Relaxed crystal structures

MgCo2O3 (C2/m), relaxed in r2SCAN+U:
{"group": "C2/m", "cell": {"a": 5.11, "b": 2.963, "c": 7.786, "beta": 101.71}, "sites": [["Mg", "2a", 0, 0, 0], ["Co", "4i", 0.1094, 0, 0.335], ["O", "2d", 0, 0.5, 0.5], ["O", "4i", 0.2826, 0, 0.8375]]}

MgCo2O3 (Cmc21), relaxed in r2SCAN+U:
{"group": "Cmc2_1", "cell": {"a": 9.803, "b": 5.66, "c": 5.157}, "sites": [["Mg", "4a", 0, 0.3324, 0], ["Co", "8b", 0.3333, 0.3327, -0.0025], ["O", "4a", 0, 0.3376, 0.3822], ["O", "8b", 0.3347, 0.3327, 0.3861]]}

MgO (P63mc), relaxed in r2SCAN+U:
{"group": "P6_3mc", "cell": {"a": 3.289, "c": 5.033}, "sites": [["Mg", "2b", "1/3", "2/3", 0], ["O", "2b", "1/3", "2/3", 0.3948]]}

MgCo2O3 (Cmc21), relaxed in HSE06:
{"group": "Cmc2_1", "cell": {"a": 9.791, "b": 5.653, "c": 5.162}, "sites": [["Mg", "4a", 0, 0.3325, 0], ["Co", "8b", 0.3332, 0.3327, -0.0025], ["O", "4a", 0, 0.3369, 0.3825], ["O", "8b", 0.3344, 0.333, 0.3851]]}

MgCo2O3 (Cmmm), relaxed in HSE06:
{"group": "Cmmm", "cell": {"a": 4.234, "b": 12.694, "c": 4.236}, "sites": [["Mg", "4i", 0, 0.3344, 0], ["Co", "2a", 0, 0, 0], ["Co", "2c", 0.5, 0, 0.5], ["Co", "4j", 0, 0.167, 0.5], ["O", "2b", 0.5, 0, 0], ["O", "2d", 0, 0, 0.5], ["O", "4i", 0, 0.1685, 0], ["O", "4j", 0, 0.3338, 0.5]]}
